Relaxed surfaces of CsGe4Ni12Te8 (P-6m2)

Miller indices refer to the conventional cell with roughly a = 7.8 Å, c = 11.2 Å. A slab's termination, or an adsorbate's site, needn't be the most stable one. Unless it was free, the lattice is the bulk crystal's, which may come from another functional.

A (0001) slab (2 Cs, 8 Ge, 24 Ni and 16 Te atoms), relaxed in r2SCAN+rVV10:
50
Lattice="7.8093 0 0 0 13.5262 0 0 0 27.5433" pbc="T T F"
Cs 0 0.007 8.414
Te 0 2.319 11.202
Te 3.905 2.259 11.176
Te 1.966 5.652 11.187
Te 5.843 5.652 11.187
Te 0 9.014 11.193
Te 3.905 8.992 11.192
Te 1.996 12.368 11.207
Te 5.813 12.368 11.207
Ni 1.954 1.127 12.42
Ni 5.856 1.127 12.42
Ni 0 4.548 12.434
Ni 3.905 4.504 12.432
Ni 1.952 7.894 12.443
Ni 5.857 7.894 12.443
Ni 0 11.273 12.432
Ni 3.905 11.234 12.455
Ge 0 6.764 13.733
Ge 0 13.523 13.749
Ge 3.905 0.001 13.81
Ni 0 2.249 13.772
Ni 3.905 2.252 13.765
Ge 1.955 3.377 13.768
Ge 5.854 3.377 13.768
Ni 1.954 5.634 13.759
Ni 5.855 5.634 13.759
Ge 3.905 6.76 13.794
Ni 0 9.015 13.778
Ni 3.905 9.012 13.772
Ge 1.95 10.14 13.775
Ge 5.86 10.14 13.775
Ni 1.951 12.397 13.784
Ni 5.859 12.397 13.784
Ni 1.953 1.131 15.1
Ni 5.857 1.131 15.1
Ni 0 4.471 15.089
Ni 3.905 4.51 15.112
Ni 1.951 7.89 15.124
Ni 5.858 7.89 15.124
Ni 0 11.268 15.111
Ni 3.905 11.311 15.109
Te 1.909 5.605 16.337
Te 5.901 5.605 16.337
Te 3.905 9.082 16.342
Te 0 2.228 16.352
Te 3.905 2.251 16.351
Te 0 9.022 16.367
Te 1.939 12.415 16.356
Te 5.871 12.415 16.356
Cs 3.905 6.77 19.129

A (10-12) slab (3 Cs, 12 Ge, 36 Ni and 24 Te atoms), relaxed in r2SCAN+rVV10 with the first 29 atoms held:
75
Lattice="7.8093 0 0 0 17.5378 0 0 0 29.1179" pbc="T T F"
Ni 0 3.628 12.316
Ni 3.905 3.626 12.318
Te 1.93 16.913 12.495
Te 5.879 16.913 12.495
Ge 0 1.893 13.748
Ge 3.905 1.89 13.751
Cs 0 10.659 13.751
Ni 1.949 3.614 14.066
Ni 5.861 3.614 14.066
Ni 0 16.848 14.167
Ni 3.905 16.832 14.155
Te 0 5.278 14.315
Te 3.905 5.283 14.282
Ni 1.955 1.022 14.467
Ni 5.854 1.022 14.467
Te 0 14.334 14.623
Te 3.905 14.3 14.622
Ge 1.956 16.818 15.905
Ge 5.853 16.818 15.905
Ni 0 0.992 16.205
Ni 3.905 1.001 16.223
Ni 1.956 14.229 16.303
Ni 5.853 14.229 16.303
Te 1.93 2.646 16.458
Te 5.879 2.646 16.458
Ni 0 15.948 16.623
Ni 3.905 15.95 16.621
Te 1.974 11.697 16.8
Te 5.835 11.697 16.8
Te 1.95 4.64 8.326
Te 5.86 4.64 8.326
Ge 3.905 7.595 9.685
Ge 0 7.686 9.691
Ni 0 4.49 9.932
Ni 3.905 4.493 9.93
Te 0 10.549 9.946
Ni 1.924 6.44 10.058
Ni 5.885 6.44 10.058
Ni 1.966 8.955 10.142
Ni 5.843 8.955 10.142
Te 0 1.992 10.348
Te 3.905 1.994 10.344
Te 3.905 10.471 10.612
Cs 3.905 14.168 10.665
Ge 1.95 4.548 11.488
Ge 5.859 4.548 11.488
Ni 0 6.19 11.928
Ni 3.905 6.189 11.907
Ni 1.953 1.9 12.016
Ni 5.856 1.9 12.016
Te 1.966 7.734 12.329
Te 5.843 7.734 12.329
Cs 3.905 5.534 18.082
Ge 0 14.214 18.09
Ge 3.905 14.251 18.124
Ni 0 11.797 18.288
Ni 3.905 11.881 18.34
Ni 1.953 15.938 18.334
Ni 5.856 15.938 18.334
Te 0 0.071 18.589
Te 3.905 0.078 18.595
Ni 1.945 13.317 18.883
Ni 5.865 13.317 18.883
Te 0 9.098 19.193
Ni 1.974 10.575 19.164
Ni 5.835 10.575 19.164
Te 3.905 9.043 19.35
Ni 0 13.537 20.507
Ni 3.905 13.545 20.512
Ni 0 11.048 20.681
Ni 3.905 11.067 20.707
Te 1.948 15.144 20.78
Te 5.861 15.144 20.78
Ge 1.946 12.16 21.03
Ge 5.863 12.16 21.03

A (10-11) slab (2 Cs, 8 Ge, 24 Ni and 16 Te atoms), relaxed in r2SCAN+rVV10 with the first 21 atoms held:
50
Lattice="7.8093 0 0 3.9047 13.0521 0 0 0 26.8859" pbc="T T F"
Te 5.835 6.76 11.312
Te 9.784 6.76 11.312
Ni 5.853 11.28 11.397
Ni 9.765 11.28 11.397
Ge 7.809 9.548 11.668
Ge 3.905 9.55 11.664
Ni 5.86 8.965 12.631
Ni 9.759 8.965 12.631
Ni 3.905 7.249 12.912
Ni 7.809 7.231 12.905
Te 5.835 11.155 13.974
Te 9.784 11.155 13.974
Te 3.905 5.027 14.171
Te 7.809 4.995 14.182
Ni 3.905 9.51 14.281
Ni 7.809 9.524 14.295
Cs 3.905 1.27 14.56
Ge 5.861 7.794 14.562
Ge 9.758 7.794 14.562
Ni 3.905 7.21 15.527
Ni 7.809 7.212 15.524
Te 1.971 1.406 8.007
Te 5.839 1.406 8.007
Te 7.809 8.452 8.545
Te 3.905 8.467 8.555
Ni 3.905 13.037 8.636
Ni 7.809 12.987 8.579
Cs 7.809 4.477 8.845
Ge 5.851 11.651 8.81
Ge 9.768 11.651 8.81
Ni 3.905 10.725 9.627
Ni 7.809 10.71 9.627
Ni 5.854 8.959 10.092
Ni 9.765 8.959 10.092
Te 3.905 12.871 11.14
Te 7.809 12.862 11.083
Ni 1.951 5.613 15.601
Ni 5.858 5.613 15.601
Ni 7.809 4.614 16.747
Ni 3.905 4.613 16.754
Te 3.905 9.498 16.855
Te 7.809 9.503 16.863
Ni 5.858 7.885 17.068
Ni 9.761 7.885 17.068
Te 1.948 3.232 17.377
Te 5.861 3.232 17.377
Ge 3.905 6.728 17.938
Ge 7.809 6.729 17.941
Ni 1.952 5.576 18.08
Ni 5.858 5.576 18.08

A (11-21) slab (3 Cs, 12 Ge, 36 Ni and 24 Te atoms), relaxed in r2SCAN+rVV10 with the first 29 atoms held:
75
Lattice="13.5262 0 0 6.7631 11.8265 0 0 0 27.3189" pbc="T T F"
Te 12.386 11.036 11.716
Te 19.149 11.022 11.757
Te 9.017 5.513 11.876
Te 15.806 5.534 11.883
Ni 4.509 6.712 12.295
Ni 11.267 6.693 12.289
Ge 6.768 7.959 12.731
Ni 9.017 7.959 12.731
Ge 13.526 7.959 12.731
Ni 15.777 7.959 12.731
Ni 11.267 9.224 13.174
Ni 18.035 9.206 13.168
Te 9.017 10.405 13.587
Te 15.806 10.384 13.58
Te 5.623 4.896 13.705
Te 12.386 4.882 13.747
Ni 14.656 6.048 14.135
Ni 7.892 6.05 14.128
Cs 6.763 1.401 14.574
Ni 5.638 7.313 14.577
Ge 10.142 7.316 14.57
Ni 12.401 7.315 14.572
Ge 16.905 7.313 14.578
Ni 7.892 8.581 15.013
Ni 14.656 8.579 15.02
Te 5.623 9.747 15.402
Te 12.386 9.732 15.443
Te 9.043 4.244 15.569
Te 15.781 4.223 15.561
Te 15.809 7.03 8.14
Te 9.03 7.021 8.15
Ni 11.122 8.069 8.841
Ni 17.902 8.058 8.849
Ge 6.525 9.341 8.932
Ni 8.831 9.345 8.917
Ge 13.292 9.346 8.932
Ni 15.599 9.357 8.925
Ni 11.132 10.372 9.7
Ni 17.9 10.375 9.72
Te 9.05 11.64 9.785
Te 15.818 11.646 9.809
Te 12.407 6.272 9.93
Te 5.656 6.251 9.956
Ni 7.903 7.376 10.458
Ni 14.665 7.385 10.451
Cs 13.356 2.683 10.614
Ge 10.036 8.626 10.848
Ge 16.8 8.62 10.842
Ni 5.629 8.598 10.928
Ni 12.386 8.607 10.932
Ni 7.888 9.874 11.331
Ni 14.649 9.875 11.333
Ni 4.497 5.402 15.981
Ni 11.269 5.416 15.99
Ni 9.006 6.674 16.378
Ni 15.768 6.666 16.375
Ge 6.657 6.65 16.46
Ge 13.424 6.651 16.462
Ni 4.516 7.898 16.863
Ni 11.293 7.888 16.863
Te 9.075 9.038 17.338
Te 15.8 9.039 17.339
Te 12.425 3.643 17.531
Te 5.658 3.641 17.568
Ni 7.756 4.905 17.583
Ni 14.526 4.897 17.589
Cs 13.541 0.092 18.296
Ni 5.464 5.95 18.39
Ni 12.22 5.94 18.396
Ge 16.682 5.947 18.364
Ge 9.908 5.96 18.384
Ni 7.763 7.249 18.445
Ni 14.529 7.228 18.451
Te 5.665 8.262 19.208
Te 12.445 8.257 19.177

A (11-20) slab (3 Cs, 12 Ge, 36 Ni and 24 Te atoms), relaxed in r2SCAN+rVV10 with the first 25 atoms held:
75
Lattice="11.1633 0 0 0 13.5262 0 0 0 26.1635" pbc="T T F"
Ni 0 1.126 12.119
Te 2.569 1.14 12.095
Te 8.594 1.14 12.095
Ge 0 3.384 12.121
Ni 1.341 5.634 12.12
Ni 9.823 5.634 12.12
Ni 0 7.889 12.114
Te 2.569 7.903 12.138
Te 8.594 7.903 12.138
Ge 0 10.147 12.112
Ni 1.341 12.397 12.113
Ni 9.823 12.397 12.113
Ge 0 0 14.069
Cs 5.582 0 14.069
Ni 1.341 2.259 14.069
Ni 9.823 2.259 14.069
Ni 0 4.509 14.069
Te 2.592 4.509 14.069
Te 8.572 4.509 14.069
Ge 0 6.758 14.069
Ni 1.322 9.017 14.069
Ni 9.842 9.017 14.069
Te 2.569 11.247 14.069
Te 8.594 11.247 14.069
Ni 0 11.275 14.069
Te 2.438 7.86 8.039
Te 8.725 7.86 8.039
Te 2.45 1.081 8.114
Te 8.713 1.081 8.114
Ni 0 1.297 8.059
Ge 0 3.609 8.067
Ni 0 8.057 8.052
Ge 0 10.364 8.084
Ni 1.242 5.765 8.45
Ni 9.921 5.765 8.45
Ni 1.234 12.526 8.441
Ni 9.929 12.526 8.441
Cs 5.582 6.923 9.975
Ge 0 0.092 10.119
Ni 1.31 2.235 10.144
Ni 9.854 2.235 10.144
Te 2.554 4.46 10.091
Te 8.609 4.46 10.091
Ge 0 6.862 10.117
Ni 1.323 9.002 10.14
Ni 9.841 9.002 10.14
Te 2.56 11.245 10.087
Te 8.603 11.245 10.087
Ni 0 4.513 10.201
Ni 0 11.275 10.205
Ni 0 1.137 15.985
Ni 1.322 5.62 16.027
Ni 9.842 5.62 16.027
Ni 0 7.894 15.984
Ni 1.32 12.384 16.029
Ni 9.844 12.384 16.029
Te 2.549 1.103 16.119
Te 8.614 1.103 16.119
Ge 0 3.482 16.067
Te 2.555 7.867 16.078
Te 8.608 7.867 16.078
Ge 0 10.246 16.072
Ni 1.239 9.143 17.744
Ni 9.924 9.143 17.744
Ni 1.23 2.386 17.757
Ni 9.933 2.386 17.757
Ge 0 0.229 18.119
Te 2.454 4.474 18.094
Te 8.71 4.474 18.094
Ni 0 4.689 18.13
Ge 0 6.998 18.117
Te 2.456 11.231 18.077
Te 8.707 11.231 18.077
Ni 0 11.443 18.131
Cs 5.582 6.85 18.237

A (0001) slab (1 Cs, 4 Ge, 12 Ni and 8 Te atoms), relaxed in r2SCAN+rVV10 with the first 16 atoms held:
25
Lattice="7.8093 0 0 -3.9047 6.7631 0 0 0 24.5533" pbc="T T F"
Ge 0 0 10.782
Ge 3.905 0.005 10.782
Ni 0 2.251 10.782
Ni 3.905 2.254 10.782
Ge 1.956 3.379 10.782
Ge 5.853 3.379 10.782
Ni -1.955 5.638 10.782
Ni 1.955 5.638 10.782
Ni 1.956 1.129 12.122
Ni 5.853 1.129 12.122
Ni 0 4.509 12.103
Ni 3.905 4.504 12.122
Te 0 2.28 13.351
Te 3.905 2.254 13.373
Te -1.93 5.623 13.351
Te 1.93 5.623 13.351
Te 0 2.254 8.216
Te 3.905 2.254 8.216
Te -1.952 5.636 8.216
Te 1.952 5.636 8.216
Ni 1.953 1.127 9.463
Ni 5.857 1.127 9.463
Ni 0 4.509 9.461
Ni 3.905 4.508 9.463
Cs 0 0 16.113

A (11-22) slab (4 Cs, 16 Ge, 48 Ni and 32 Te atoms), relaxed in r2SCAN+rVV10 with the first 46 atoms held:
100
Lattice="13.5262 0 0 0 13.6237 0 0 0 30.6636" pbc="T T F"
Te 2.28 11.253 12.862
Te 9.017 11.271 12.875
Ge 3.379 8.026 12.993
Ni 5.638 8.026 12.992
Ge 10.142 8.03 12.986
Ni 12.401 8.03 12.987
Te 2.254 4.785 13.103
Te 9.043 4.804 13.116
Ni 4.504 5.81 13.821
Ni 11.272 5.826 13.831
Ni 1.129 9.124 13.761
Ni 7.892 9.129 13.755
Te 5.623 10.146 14.444
Te 12.386 10.121 14.48
Cs 0 0.097 14.589
Ge 0.005 6.909 14.589
Ni 2.254 6.909 14.589
Ge 6.763 6.909 14.589
Ni 9.014 6.909 14.589
Te 5.623 3.672 14.734
Te 12.386 3.697 14.698
Ni 11.272 7.992 15.347
Ni 1.129 4.694 15.417
Ni 7.892 4.689 15.423
Ni 4.504 8.008 15.357
Te 2.254 9.033 16.075
Te 9.043 9.014 16.062
Ge 3.379 5.792 16.185
Ni 5.638 5.792 16.186
Ge 10.142 5.787 16.192
Ni 12.401 5.788 16.191
Te 9.017 2.547 16.303
Te 2.28 2.565 16.316
Ni 4.509 3.588 17.031
Ni 11.267 3.572 17.02
Ni 1.129 6.891 16.954
Ni 7.892 6.886 16.96
Te 12.386 7.908 17.644
Te 5.623 7.883 17.679
Ge 0 4.671 17.788
Ni 2.251 4.671 17.788
Ge 6.768 4.671 17.788
Ni 9.017 4.671 17.788
Cs 6.763 11.483 17.788
Te 12.386 1.434 17.933
Te 5.623 1.459 17.898
Cs 13.348 4.898 8.161
Te 12.398 8.475 8.224
Te 5.685 8.331 8.313
Ni 0.99 9.138 9.275
Ni 7.765 9.158 9.277
Ge 3.12 10.358 9.686
Ni 5.434 10.366 9.665
Ge 9.902 10.397 9.742
Ni 12.213 10.421 9.705
Te 2.314 7.116 9.856
Te 9.037 7.116 9.854
Ni 4.532 8.075 10.642
Ni 11.271 8.105 10.618
Ni 7.744 11.172 10.746
Ni 0.992 11.171 10.751
Te 5.622 12.356 11.093
Te 12.43 12.409 11.136
Ge 6.648 9.172 11.341
Ge 13.406 9.185 11.346
Ni 2.226 9.125 11.427
Ni 8.987 9.126 11.432
Te 5.625 5.913 11.509
Te 12.355 5.922 11.524
Ni 4.503 10.23 12.141
Ni 1.113 6.912 12.213
Ni 7.88 6.917 12.22
Ni 11.255 10.252 12.164
Cs 7.849 1.283 12.723
Ni 11.261 5.778 18.547
Ni 1.125 2.446 18.61
Ni 7.893 2.44 18.621
Ni 4.486 5.767 18.568
Ni 5.624 3.573 19.346
Ni 12.379 3.568 19.341
Te 2.219 6.754 19.283
Te 8.998 6.757 19.284
Ge 3.273 3.525 19.43
Ge 10.033 3.517 19.428
Te 2.297 0.329 19.587
Te 9.067 0.326 19.644
Ni 4.374 1.53 20.03
Ni 11.144 1.534 20.062
Ni 1.125 4.584 20.142
Ni 7.893 4.591 20.142
Te 5.649 5.558 20.93
Te 12.414 5.577 20.906
Ni 2.079 2.283 21.072
Ge 6.531 2.32 21.066
Ni 8.837 2.305 21.092
Ge 13.298 2.322 21.063
Ni 4.376 3.516 21.5
Ni 11.142 3.541 21.498
Te 2.282 4.317 22.45
Te 9.052 4.345 22.451

A (20-23) slab (5 Cs, 20 Ge, 60 Ni and 40 Te atoms), relaxed in r2SCAN+rVV10 with the first 50 atoms held:
125
Lattice="7.8093 0 0 3.9047 30.1683 0 0 0 28.4782" pbc="T T F"
Ge 3.905 8.265 11.94
Ge 7.809 8.262 11.944
Ge 5.861 23.344 11.946
Ge 9.758 23.344 11.946
Ni 1.956 10.013 12.01
Ni 5.853 10.013 12.01
Te 3.905 11.696 12.018
Te 7.809 11.696 11.985
Ni 3.905 25.082 11.998
Ni 7.809 25.093 12.014
Te 5.835 26.755 12.013
Te 9.784 26.755 12.013
Ni 3.905 5.767 12.723
Ni 7.809 5.75 12.714
Ni 5.861 20.839 12.709
Ni 9.758 20.839 12.709
Ni 1.949 7.505 12.777
Ni 5.86 7.505 12.777
Ni 3.905 22.585 12.78
Ni 7.809 22.588 12.778
Cs 7.809 29.751 13.195
Te 3.905 3.345 13.534
Te 7.809 3.311 13.538
Te 5.879 18.403 13.562
Te 9.74 18.403 13.562
Ge 1.948 5.986 14.448
Ge 5.861 5.986 14.448
Ge 3.905 21.072 14.446
Ge 7.809 21.075 14.443
Ni 3.905 7.723 14.501
Ni 7.809 7.735 14.517
Te 1.974 9.397 14.515
Te 5.835 9.397 14.515
Ni 5.861 22.823 14.512
Ni 9.758 22.823 14.512
Te 3.905 24.506 14.487
Te 7.809 24.506 14.521
Ni 1.949 3.481 15.212
Ni 5.861 3.481 15.212
Ni 3.905 18.56 15.216
Ni 7.809 18.577 15.226
Ni 3.905 5.227 15.283
Ni 7.809 5.229 15.281
Ni 5.854 20.315 15.279
Ni 9.765 20.315 15.279
Cs 7.809 12.392 15.698
Te 3.905 16.121 16.04
Te 7.809 16.155 16.036
Te 1.93 1.045 16.064
Te 5.879 1.045 16.064
Te 3.905 7.811 8.684
Te 7.809 7.775 8.697
Te 5.858 22.899 8.709
Te 9.761 22.899 8.709
Te 1.944 13.751 9.091
Te 5.866 13.751 9.091
Te 7.809 28.969 9.359
Ge 1.955 10.87 9.541
Ge 5.854 10.87 9.541
Ni 7.809 12.231 9.532
Ge 3.905 25.968 9.502
Ge 7.809 26.006 9.545
Te 3.905 28.962 9.465
Cs 7.809 2.546 9.648
Ni 3.905 12.249 9.56
Ni 5.855 27.39 9.601
Ni 9.764 27.39 9.601
Ni 3.905 9.809 10.174
Ni 7.809 9.797 10.168
Ni 5.861 24.926 10.17
Ni 9.758 24.926 10.17
Ni 1.957 7.982 10.296
Ni 5.852 7.982 10.296
Ni 3.905 23.073 10.308
Ni 7.809 23.08 10.306
Te 1.97 5.584 11.062
Te 5.839 5.584 11.062
Te 3.905 20.666 11.061
Te 7.809 20.674 11.055
Cs 3.905 15.627 11.739
Ge 3.905 3.725 16.987
Ge 7.809 3.766 17.014
Ni 1.951 5.465 16.973
Ni 5.858 5.465 16.973
Te 3.905 7.157 16.992
Te 7.809 7.165 16.997
Ge 5.852 18.828 17.004
Ge 9.766 18.828 17.004
Ni 3.905 20.544 16.991
Ni 7.809 20.537 16.993
Te 5.873 22.235 17.005
Te 9.745 22.235 17.005
Ni 3.905 1.357 17.528
Ni 5.857 16.477 17.533
Ni 9.762 16.477 17.533
Ni 7.809 1.447 17.566
Ni 1.96 2.947 17.892
Ni 5.85 2.947 17.892
Ni 3.905 18.013 17.885
Ni 7.809 18.024 17.887
Cs 3.905 25.314 18.221
Ni 3.905 15.329 18.522
Ni 7.809 15.326 18.525
Ni 1.93 0.28 18.571
Ni 5.88 0.28 18.571
Te 1.956 13.848 18.834
Te 5.853 13.848 18.834
Te 7.809 28.991 18.807
Te 3.905 28.96 18.988
Ni 3.905 3.402 19.469
Ni 7.809 3.412 19.473
Te 1.957 5.034 19.511
Te 5.853 5.034 19.511
Ni 5.854 18.453 19.475
Ni 9.764 18.453 19.475
Te 3.905 20.085 19.535
Te 7.809 20.078 19.538
Ni 3.905 0.964 20.006
Ni 7.809 0.991 20.032
Ni 5.856 16.005 19.99
Ni 9.762 16.005 19.99
Ge 1.959 2.12 20.186
Ge 5.85 2.12 20.186
Ge 3.905 17.152 20.162
Ge 7.809 17.151 20.154
